Relaxed structures from a DFT study of an O vacancy near the interface of amorphous HfO2 on amorphous In3GaZn2O8

They can include metastable forms and reference structures, such as a clean host or a free molecule. Learned potentials proposed many of the starting structures, and made any amorphous part.

A periodic cell (Ga10Hf40In30O159Zn20), relaxed in r2SCAN:
259
Lattice="11 0 0 0 11 0 0 0 26.6804" pbc="T T T"
O 4.354 5.708 0.324
In 1.739 9.265 0.318
O 5.087 10.959 0.474
Ga 0.828 4.079 0.734
O 3.499 8.243 0.705
O 10.484 5.369 0.871
In 9.615 1.823 0.955
Zn 5.06 1.831 1.078
O 0.425 7.754 1.118
O 6.993 5.26 1.399
Zn 6.906 7.362 1.422
O 8.855 7.334 1.544
O 7.425 9.671 1.469
In 9.631 9.372 1.819
O 0.529 2.616 1.874
O 0.712 10.191 1.927
O 1.932 5.027 1.992
In 4.847 9.499 1.987
In 3.669 6.469 2.112
In 1.786 0.97 2.226
In 8.871 5.261 2.32
Zn 7.25 0.361 2.421
O 3.538 2.153 2.388
Ga 0.749 6.449 2.421
O 9.251 0.39 2.479
O 6.37 2.209 2.537
Zn 5.936 4.083 2.479
O 9.096 3.191 2.732
O 5.398 7.586 2.735
O 3.133 10.395 2.974
Zn 3.02 3.774 3.342
O 2.142 7.313 3.304
O 4.589 4.995 3.471
O 5.788 10.647 3.578
O 10.52 5.859 3.658
Zn 4.322 0.899 3.784
In 1.573 9.21 3.807
O 10.287 9.052 3.9
Zn 7.751 2.426 3.964
In 10.936 3.46 3.969
O 0.691 1.314 4.209
O 7.876 5.618 4.209
In 9.973 0.105 4.542
In 5.76 6.572 4.659
In 9.243 7.36 4.702
O 8.015 0.672 4.936
O 1.837 3.828 4.87
O 7.272 8.065 4.927
O 3.528 1.401 5.415
In 6.65 9.918 5.385
O 7.025 3.086 5.651
O 9.754 3.679 5.659
Ga 8.05 4.656 5.838
O 3.87 6.888 5.756
O 1.885 9.15 5.869
In 1.558 1.477 6.18
In 2.582 5.266 6.215
O 6.282 5.464 6.343
O 4.749 9.719 6.416
O 10.758 0.142 6.521
O 9.871 8.029 6.569
Ga 3.415 8.427 6.636
Ga 4.234 0.455 6.83
Zn 5.451 3.579 6.813
In 7.623 1.455 6.943
Zn 0.309 9.248 6.977
O 7.496 10.385 7.244
O 5.553 1.579 7.412
O 8.764 5.392 7.43
O 0.966 5.6 7.438
O 3.759 4.157 7.479
In 10.509 4.056 7.679
O 2.705 0.475 7.835
Ga 9.093 7.139 7.929
O 0.824 2.385 7.957
O 9.042 2.359 8.117
Zn 6.435 6.05 8.131
O 2.963 8.119 8.465
In 10.333 0.64 8.55
O 6.328 4.074 8.779
O 7.495 7.609 8.762
O 0.516 9.789 8.894
Zn 1.338 6.698 8.981
In 7.016 9.734 9.123
O 10.343 7.063 9.287
Zn 5.368 1.345 9.392
Zn 2.099 2.102 9.383
In 2.616 10.035 9.398
In 4.321 4.472 9.491
O 4.854 10.421 9.622
O 7.226 1.186 9.743
O 5.289 6.414 9.742
In 7.984 3.367 9.772
O 10.005 4.295 9.823
O 9.064 10.057 9.755
O 3.972 2.489 9.937
O 2.649 5.636 10.176
Ga 10.501 8.814 10.27
O 10.433 1.263 10.523
In 3.673 7.431 10.537
O 2.285 0.545 10.766
Ga 9.759 5.956 10.801
O 1.254 7.877 10.752
In 6.938 7.08 11.007
O 6.522 9.1 11.144
In 8.543 0.6 11.234
O 1.619 3.031 11.224
O 7.961 5.29 11.192
O 9.108 7.695 11.35
In 10.581 3.095 11.613
Ga 5.032 10.137 11.55
O 3.433 9.137 11.668
Zn 0.721 0.414 11.843
O 8.478 2.72 11.802
In 3.509 1.977 11.966
In 2.033 4.889 12.067
O 10.819 9.709 12.079
O 3.993 4.074 12.205
O 10.861 5.298 12.194
O 5.357 0.892 12.26
O 5.275 6.783 12.499
In 1.386 8.372 12.779
Zn 8.074 4.281 12.911
O 7.977 10.689 12.969
In 9.115 8.832 13.098
O 10.768 1.513 13.195
Ga 4.994 5.138 13.258
O 2.219 6.484 13.49
O 2.568 1.03 13.619
O 5.142 9.85 13.706
O 6.422 4.135 13.826
O 10.681 7.615 13.938
Zn 5.795 8.023 13.92
O 1.174 3.923 13.982
Hf 6.326 0.389 14.102
O 7.667 7.774 14.079
Zn 3.327 10.381 14.321
O 9.257 4.716 14.394
Hf 0.086 5.709 14.372
Zn 9.761 0.745 14.73
Hf 1.13 2.073 14.685
O 2.223 8.79 14.741
O 4.367 5.304 15.046
O 5.275 1.949 15.139
O 8.045 0.351 15.317
Hf 3.099 6.951 15.378
Zn 8.35 6.8 15.518
O 0.432 10.966 15.479
O 4.868 7.957 15.658
O 10.347 2.43 15.767
Hf 5.843 3.909 15.774
O 1.519 5.84 15.98
O 2.465 2.394 16.206
O 5.875 10.768 16.212
O 10.031 6.067 16.294
O 3.13 10.741 16.296
Hf 9.262 3.999 16.359
O 7.125 5.378 16.383
O 7.554 2.753 16.522
Hf 1.395 9.751 16.666
Hf 4.272 1.267 16.829
O 7.648 7.948 17.043
Hf 7.513 0.802 17.159
Hf 5.773 8.875 17.179
O 4.633 3.451 17.341
O 2.468 7.836 17.317
O 10.758 8.43 17.411
O 0.119 4.167 17.567
Hf 0.654 6.52 17.706
O 9.297 0.084 17.868
Hf 2.024 3.379 17.862
O 5.823 1.257 18.308
O 8.67 4.484 18.258
Hf 7.149 6.004 18.339
O 5.341 7.34 18.428
Hf 8.982 8.874 18.368
O 4.482 9.847 18.523
O 7.167 9.982 18.504
O 1.343 10.697 18.518
O 3.299 1.94 18.699
O 2.184 5.194 18.757
O 0.779 2.209 18.995
Hf 10.59 0.496 19.337
O 6.022 4.824 19.313
Hf 5.227 3.026 19.434
O 8.432 7.21 19.436
Hf 3.633 8.141 19.399
Hf 10.223 3.816 19.468
O 10.725 5.901 19.538
O 1.518 7.729 19.762
O 10.056 9.489 19.99
Hf 5.892 10.681 20.036
Hf 2.549 0.683 20.142
O 6.866 2.45 20.408
O 9.808 1.989 20.503
O 4.529 1.045 20.721
O 8.769 4.545 20.73
Hf 1.593 5.804 20.687
O 3.661 6.568 20.675
O 2.746 9.715 20.759
O 5.107 9.025 20.91
O 0.657 0.19 21.078
O 4.316 3.698 21.134
O 0.519 4.018 21.09
Hf 9.328 6.379 21.205
Hf 0.746 9.055 21.25
O 7.366 10.655 21.334
O 2.28 1.955 21.721
Hf 7.52 3.47 21.928
O 0.152 6.992 21.898
O 8.014 7.63 22.047
Hf 0.265 2.151 22.136
Hf 4.45 5.499 22.257
O 6.464 5.184 22.366
O 2.305 5.649 22.565
Hf 3.948 9.12 22.625
Hf 4.163 2.161 22.665
Hf 8.229 9.536 22.653
O 2.006 8.558 22.841
O 10.247 9.376 22.785
O 4.192 0.037 23.091
O 9.018 2.613 23.138
O 8.922 5.431 23.076
O 6.233 2.329 23.163
O 4.876 7.349 23.254
O 4.082 4.045 23.625
O 0.586 0.694 23.723
O 0.51 3.262 23.798
Hf 7.274 6.599 23.815
Hf 1.384 6.867 23.883
O 7.303 8.666 24.238
O 8.668 10.943 24.18
Hf 9.783 4.201 24.512
Hf 7.564 1.671 24.62
O 3.251 1.851 24.553
Hf 10.524 10.231 24.718
O 3.834 9.17 24.818
O 6.162 0.194 24.879
O 10.96 5.893 24.911
O 5.78 5.769 24.989
O 2.842 6.289 25.052
O 0.608 8.49 25.241
Hf 4.14 0.106 25.251
Hf 1.208 1.852 25.309
O 8.035 3.526 25.326
O 8.417 6.277 25.476
Hf 3.88 4.278 25.609
Hf 4.524 7.36 25.624
O 10.59 3.092 26.145
Hf 7.282 9.908 26.1
O 10.851 0.535 26.208
O 9.287 9.154 26.189
O 5.312 3.106 26.337
O 2.164 3.51 26.268
Zn 6.784 4.632 26.287
O 2.382 0.256 26.391
Hf 10.034 7.11 26.36
O 6.1 8.253 26.524
O 7.961 0.982 26.558

A periodic cell (Ga10Hf40In30O159Zn20, charge +1, net moment 1 μB), relaxed in r2SCAN:
259
Lattice="11 0 0 0 11 0 0 0 26.6804" pbc="T T T"
O 4.364 5.722 0.335
In 1.738 9.263 0.311
O 5.106 10.967 0.492
Ga 0.834 4.083 0.738
O 3.496 8.25 0.72
O 10.498 5.38 0.893
In 9.625 1.827 0.956
Zn 5.08 1.84 1.083
O 0.419 7.768 1.129
O 7.005 5.265 1.409
Zn 6.91 7.361 1.425
O 7.433 9.673 1.482
O 8.858 7.338 1.567
In 9.634 9.379 1.817
O 0.553 2.615 1.884
O 0.717 10.193 1.935
O 1.938 5.031 1.997
In 4.861 9.497 1.986
In 1.828 0.96 2.133
In 3.668 6.479 2.117
In 8.88 5.261 2.33
Zn 7.248 0.375 2.401
O 3.56 2.152 2.397
Ga 0.747 6.451 2.42
O 9.255 0.398 2.482
O 6.402 2.228 2.53
Zn 5.936 4.092 2.474
O 9.121 3.193 2.744
O 5.4 7.589 2.749
O 3.139 10.396 2.968
Zn 3.027 3.776 3.328
O 2.138 7.319 3.308
O 4.595 5 3.474
O 5.79 10.663 3.577
O 10.522 5.878 3.667
Zn 4.3 0.882 3.799
In 1.574 9.22 3.789
O 10.289 9.067 3.906
Zn 7.763 2.426 3.966
In 10.96 3.437 3.967
O 0.706 1.3 4.213
O 7.886 5.622 4.217
In 9.977 0.118 4.532
In 5.765 6.573 4.662
In 9.246 7.365 4.691
O 8.022 0.671 4.939
O 1.848 3.848 4.851
O 7.278 8.071 4.918
O 3.524 1.389 5.435
In 6.65 9.922 5.373
O 9.771 3.667 5.649
O 7.039 3.083 5.654
Ga 8.064 4.65 5.835
O 3.867 6.889 5.754
O 1.883 9.164 5.852
In 1.557 1.418 6.187
In 2.591 5.26 6.216
O 6.291 5.463 6.339
O 4.749 9.713 6.401
O 10.745 0.122 6.518
O 9.879 8.011 6.56
Ga 3.408 8.43 6.63
Ga 4.239 0.443 6.85
Zn 5.463 3.575 6.818
In 7.627 1.448 6.948
Zn 0.311 9.232 6.974
O 7.49 10.377 7.234
O 5.558 1.574 7.408
O 8.779 5.378 7.423
O 0.978 5.589 7.439
O 3.774 4.164 7.479
In 10.523 4.042 7.673
O 2.702 0.436 7.842
O 0.833 2.365 7.942
Ga 9.101 7.125 7.923
O 9.055 2.348 8.106
Zn 6.436 6.042 8.129
O 2.964 8.111 8.454
In 10.334 0.626 8.552
O 7.502 7.599 8.748
O 6.335 4.064 8.774
O 0.515 9.779 8.885
Zn 1.35 6.696 8.982
In 7.018 9.723 9.113
O 10.352 7.055 9.278
Zn 5.381 1.346 9.398
Zn 2.095 2.085 9.381
In 2.617 10.006 9.424
In 4.325 4.463 9.499
O 4.874 10.422 9.601
O 7.241 1.187 9.729
O 5.298 6.402 9.735
O 9.064 10.054 9.741
In 7.995 3.362 9.766
O 10.011 4.286 9.812
O 3.97 2.478 9.924
O 2.655 5.636 10.176
Ga 10.499 8.808 10.265
O 10.436 1.258 10.519
In 3.695 7.407 10.564
O 1.256 7.885 10.747
O 2.279 0.541 10.761
Ga 9.763 5.948 10.791
In 6.946 7.072 11.008
O 6.524 9.087 11.127
In 8.547 0.596 11.232
O 1.62 3.029 11.21
O 7.965 5.282 11.18
O 9.111 7.69 11.336
Ga 5.045 10.139 11.537
In 10.585 3.089 11.617
O 3.439 9.149 11.615
Zn 0.722 0.409 11.85
O 8.48 2.716 11.793
In 3.508 1.974 11.959
In 2.031 4.88 12.067
O 10.808 9.706 12.07
O 5.36 0.894 12.243
O 4 4.076 12.179
O 10.859 5.292 12.183
O 5.251 6.789 12.478
In 1.365 8.363 12.779
Zn 8.072 4.275 12.906
O 7.964 10.675 12.954
In 9.103 8.824 13.091
O 10.763 1.509 13.193
Ga 4.986 5.139 13.249
O 2.217 6.483 13.476
O 2.566 1.028 13.609
O 5.134 9.849 13.684
O 6.417 4.143 13.815
O 10.667 7.607 13.93
Zn 5.783 8.021 13.915
O 1.171 3.917 13.968
O 7.653 7.742 14.047
Hf 6.321 0.388 14.098
Zn 3.323 10.381 14.323
O 9.256 4.702 14.387
Hf 0.077 5.7 14.368
Zn 9.762 0.747 14.742
Hf 1.129 2.069 14.686
O 2.219 8.789 14.722
O 4.36 5.306 15.034
O 5.27 1.948 15.128
O 8.04 0.348 15.306
Hf 3.091 6.953 15.372
Zn 8.336 6.802 15.513
O 0.435 10.967 15.475
O 4.86 7.959 15.651
O 10.35 2.433 15.766
Hf 5.84 3.909 15.767
O 1.51 5.836 15.97
O 2.463 2.399 16.203
O 5.869 10.766 16.203
O 10.021 6.066 16.286
O 3.126 10.741 16.294
Hf 9.256 3.998 16.36
O 7.12 5.375 16.382
O 7.55 2.75 16.513
Hf 1.391 9.752 16.673
Hf 4.267 1.271 16.825
O 7.641 7.952 17.035
Hf 7.505 0.799 17.152
Hf 5.764 8.874 17.178
O 4.638 3.452 17.337
O 2.452 7.838 17.302
O 10.75 8.429 17.411
O 0.11 4.173 17.569
Hf 0.646 6.519 17.698
O 9.288 0.086 17.868
Hf 2.013 3.381 17.861
O 5.817 1.256 18.304
O 8.662 4.481 18.262
Hf 7.14 6.001 18.34
O 5.334 7.338 18.426
Hf 8.974 8.874 18.368
O 4.476 9.846 18.526
O 7.158 9.982 18.502
O 1.335 10.7 18.52
O 3.294 1.947 18.698
O 2.177 5.195 18.757
O 0.771 2.212 18.997
Hf 10.58 0.5 19.339
O 6.02 4.823 19.323
Hf 5.222 3.025 19.433
O 8.421 7.211 19.436
Hf 3.637 8.142 19.413
Hf 10.216 3.822 19.471
O 10.72 5.906 19.541
O 1.523 7.735 19.768
O 10.052 9.49 19.99
Hf 5.886 10.683 20.035
Hf 2.542 0.688 20.142
O 6.859 2.441 20.408
O 9.802 1.994 20.51
O 4.521 1.045 20.724
O 8.766 4.551 20.742
Hf 1.59 5.808 20.688
O 3.66 6.562 20.681
O 2.74 9.723 20.769
O 5.096 9.024 20.914
O 0.649 0.196 21.08
O 4.322 3.697 21.145
O 0.516 4.02 21.096
Hf 9.323 6.388 21.205
Hf 0.742 9.059 21.252
O 7.356 10.653 21.339
O 2.277 1.958 21.726
Hf 7.508 3.468 21.924
O 0.149 6.998 21.901
Hf 0.263 2.156 22.132
O 8.006 7.637 22.055
Hf 4.447 5.498 22.264
O 6.463 5.188 22.377
O 2.301 5.651 22.572
Hf 3.939 9.13 22.632
Hf 4.159 2.16 22.67
Hf 8.219 9.541 22.662
O 1.999 8.564 22.85
O 10.238 9.383 22.792
O 4.2 0.041 23.107
O 9.005 2.622 23.147
O 8.926 5.448 23.09
O 6.229 2.333 23.173
O 4.859 7.36 23.27
O 4.076 4.044 23.637
O 0.587 0.696 23.73
O 0.5 3.263 23.807
Hf 7.276 6.603 23.82
Hf 1.383 6.869 23.885
O 8.658 10.947 24.197
O 7.297 8.669 24.254
Hf 9.776 4.209 24.514
Hf 7.559 1.683 24.628
O 3.237 1.842 24.561
Hf 10.519 10.238 24.717
O 3.81 9.187 24.842
O 6.156 0.204 24.897
O 10.958 5.9 24.924
O 5.777 5.779 24.996
O 2.838 6.297 25.067
O 0.607 8.5 25.25
Hf 4.142 0.116 25.27
Hf 1.203 1.868 25.305
O 8.04 3.529 25.346
O 8.411 6.282 25.495
Hf 3.883 4.293 25.618
Hf 4.521 7.371 25.625
Hf 7.282 9.915 26.108
O 10.863 0.541 26.215
O 10.593 3.106 26.162
O 9.289 9.16 26.205
O 5.314 3.117 26.347
O 2.17 3.516 26.275
Zn 6.789 4.647 26.291
Hf 10.033 7.114 26.367
O 2.4 0.293 26.474
O 6.088 8.269 26.549
O 7.963 0.987 26.575

A periodic cell (Ga10Hf40In30O159Zn20, charge +2), relaxed in r2SCAN:
259
Lattice="11 0 0 0 11 0 0 0 26.6804" pbc="T T T"
O 4.376 5.736 0.345
In 1.738 9.261 0.305
O 5.114 10.981 0.509
Ga 0.842 4.087 0.742
O 3.494 8.259 0.732
O 10.513 5.392 0.915
In 9.636 1.83 0.957
Zn 5.094 1.852 1.086
O 0.412 7.786 1.142
O 7.017 5.274 1.417
Zn 6.914 7.365 1.429
O 7.441 9.678 1.492
O 8.861 7.345 1.593
In 9.638 9.388 1.815
O 0.576 2.617 1.9
O 0.721 10.204 1.942
O 1.946 5.041 1.997
In 4.871 9.499 1.982
In 1.864 0.958 2.061
In 3.667 6.493 2.12
In 8.889 5.263 2.339
Zn 7.245 0.394 2.373
O 3.576 2.155 2.407
Ga 0.745 6.454 2.419
O 9.257 0.407 2.488
O 6.422 2.247 2.529
Zn 5.934 4.103 2.463
O 9.14 3.197 2.756
O 5.4 7.596 2.763
O 3.143 10.401 2.963
Zn 3.032 3.785 3.311
O 2.134 7.325 3.311
O 4.602 5.007 3.474
O 5.792 10.681 3.575
O 10.523 5.898 3.675
Zn 4.282 0.874 3.813
In 1.574 9.23 3.769
O 10.29 9.083 3.911
Zn 7.769 2.43 3.969
In 10.98 3.42 3.97
O 0.704 1.296 4.234
O 7.895 5.627 4.226
In 9.971 0.128 4.528
In 5.769 6.575 4.663
In 9.246 7.372 4.678
O 1.857 3.879 4.826
O 8.023 0.675 4.944
O 7.283 8.081 4.908
In 6.646 9.929 5.36
O 3.513 1.373 5.452
O 9.784 3.659 5.643
O 7.05 3.083 5.66
O 3.861 6.893 5.747
Ga 8.075 4.647 5.836
O 1.876 9.184 5.833
In 1.55 1.349 6.202
In 2.598 5.258 6.214
O 6.297 5.468 6.336
O 4.747 9.709 6.383
O 10.723 0.097 6.519
O 9.883 7.988 6.55
Ga 3.397 8.435 6.619
Zn 5.472 3.575 6.823
Ga 4.24 0.431 6.867
In 7.625 1.443 6.957
Zn 0.307 9.214 6.971
O 7.48 10.371 7.223
O 5.558 1.572 7.402
O 8.789 5.361 7.422
O 0.988 5.575 7.442
O 3.787 4.175 7.477
In 10.535 4.027 7.671
O 2.7 0.394 7.85
O 0.837 2.341 7.931
Ga 9.109 7.107 7.92
O 9.065 2.338 8.095
Zn 6.431 6.037 8.129
O 2.956 8.101 8.434
In 10.328 0.611 8.556
O 7.51 7.588 8.737
O 6.338 4.056 8.77
O 0.509 9.768 8.875
Zn 1.368 6.699 8.978
In 7.016 9.707 9.102
O 10.364 7.047 9.271
Zn 5.389 1.345 9.402
Zn 2.088 2.061 9.382
In 2.613 9.968 9.448
In 4.325 4.453 9.506
O 4.895 10.419 9.581
O 7.252 1.194 9.714
O 5.302 6.393 9.732
O 9.058 10.051 9.728
In 8.002 3.36 9.761
O 10.015 4.274 9.803
O 3.966 2.467 9.91
O 2.656 5.636 10.179
Ga 10.494 8.803 10.26
O 10.435 1.25 10.517
In 3.715 7.378 10.614
O 1.266 7.904 10.739
O 2.273 0.529 10.755
Ga 9.768 5.939 10.781
In 6.953 7.061 11.009
O 6.528 9.073 11.114
In 8.545 0.593 11.23
O 1.619 3.02 11.199
O 7.969 5.275 11.169
O 9.114 7.684 11.322
Ga 5.06 10.139 11.525
In 10.585 3.08 11.622
O 3.452 9.157 11.577
O 8.48 2.713 11.786
Zn 0.721 0.404 11.856
In 3.507 1.966 11.951
In 2.027 4.865 12.069
O 10.794 9.703 12.06
O 5.364 0.893 12.226
O 4.005 4.073 12.154
O 10.858 5.285 12.172
O 5.228 6.789 12.462
In 1.342 8.354 12.78
Zn 8.069 4.268 12.903
O 7.952 10.664 12.941
In 9.089 8.816 13.083
O 10.758 1.502 13.191
Ga 4.977 5.135 13.244
O 2.215 6.481 13.459
O 2.563 1.024 13.599
O 5.129 9.847 13.668
O 6.413 4.148 13.806
O 10.651 7.598 13.92
Zn 5.773 8.019 13.913
O 1.166 3.909 13.955
O 7.64 7.708 14.014
Hf 6.316 0.387 14.097
Zn 3.321 10.379 14.322
O 9.255 4.688 14.381
Hf 0.068 5.691 14.364
Hf 1.129 2.062 14.688
O 2.215 8.787 14.702
Zn 9.762 0.745 14.752
O 4.353 5.305 15.023
O 5.264 1.946 15.119
O 8.035 0.342 15.297
Hf 3.082 6.954 15.365
Zn 8.323 6.802 15.509
O 0.438 10.966 15.471
O 4.853 7.959 15.646
O 10.352 2.433 15.767
Hf 5.837 3.908 15.762
O 1.501 5.831 15.958
O 2.462 2.401 16.2
O 5.864 10.764 16.195
O 10.011 6.063 16.277
O 3.123 10.738 16.291
Hf 9.251 3.996 16.362
O 7.116 5.372 16.381
O 7.546 2.746 16.505
Hf 1.388 9.751 16.68
Hf 4.262 1.272 16.821
O 7.637 7.956 17.026
Hf 7.501 0.796 17.148
Hf 5.757 8.873 17.177
O 4.643 3.451 17.333
O 2.435 7.837 17.284
O 10.743 8.427 17.41
O 0.103 4.177 17.57
Hf 0.639 6.517 17.689
O 9.284 0.088 17.866
Hf 2.006 3.383 17.861
O 5.814 1.255 18.3
O 8.656 4.478 18.265
Hf 7.133 5.999 18.341
O 5.33 7.337 18.426
Hf 8.969 8.873 18.368
O 4.472 9.845 18.527
O 7.152 9.981 18.5
O 1.329 10.702 18.521
O 3.291 1.95 18.697
O 2.172 5.196 18.755
O 0.765 2.216 19
Hf 10.573 0.502 19.341
O 6.02 4.82 19.331
Hf 5.218 3.023 19.433
O 8.413 7.212 19.436
Hf 3.645 8.144 19.429
Hf 10.212 3.827 19.474
O 10.719 5.912 19.542
O 1.532 7.74 19.774
O 10.051 9.491 19.99
Hf 5.884 10.687 20.034
Hf 2.537 0.692 20.142
O 6.854 2.43 20.407
O 9.798 2 20.515
O 4.516 1.046 20.726
Hf 1.59 5.813 20.688
O 3.663 6.555 20.685
O 8.766 4.557 20.753
O 2.736 9.732 20.78
O 5.089 9.024 20.916
O 0.645 0.203 21.082
O 0.515 4.023 21.099
O 4.33 3.696 21.155
Hf 9.321 6.397 21.205
Hf 0.741 9.063 21.253
O 7.348 10.652 21.345
O 2.276 1.962 21.73
Hf 7.501 3.465 21.919
O 0.148 7.004 21.903
Hf 0.263 2.162 22.127
O 8.002 7.644 22.061
Hf 4.448 5.497 22.27
O 6.465 5.191 22.387
O 2.3 5.653 22.577
Hf 3.934 9.139 22.637
Hf 4.157 2.161 22.673
Hf 8.212 9.546 22.67
O 10.232 9.391 22.8
O 1.995 8.569 22.859
O 4.211 0.045 23.118
O 8.934 5.464 23.102
O 6.228 2.337 23.184
O 8.994 2.63 23.156
O 4.85 7.369 23.282
O 4.074 4.045 23.647
O 0.587 0.699 23.734
O 0.493 3.265 23.814
Hf 7.28 6.606 23.822
Hf 1.384 6.87 23.885
O 8.652 10.949 24.215
O 7.295 8.67 24.269
Hf 9.773 4.218 24.516
Hf 7.559 1.695 24.635
O 3.229 1.836 24.567
Hf 10.52 10.246 24.716
O 6.156 0.212 24.914
O 10.96 5.906 24.938
O 3.797 9.198 24.86
O 5.779 5.789 25.001
O 2.838 6.305 25.081
Hf 4.148 0.124 25.28
Hf 1.202 1.883 25.297
O 0.607 8.507 25.258
O 8.049 3.532 25.367
O 8.41 6.286 25.513
Hf 3.887 4.309 25.626
Hf 4.523 7.381 25.624
Hf 7.287 9.92 26.112
O 10.874 0.55 26.221
O 10.6 3.12 26.179
O 9.295 9.166 26.221
O 2.18 3.517 26.285
Zn 6.797 4.665 26.293
O 5.319 3.134 26.361
Hf 10.035 7.119 26.374
O 2.411 0.309 26.517
O 7.965 0.993 26.595
O 6.078 8.287 26.572
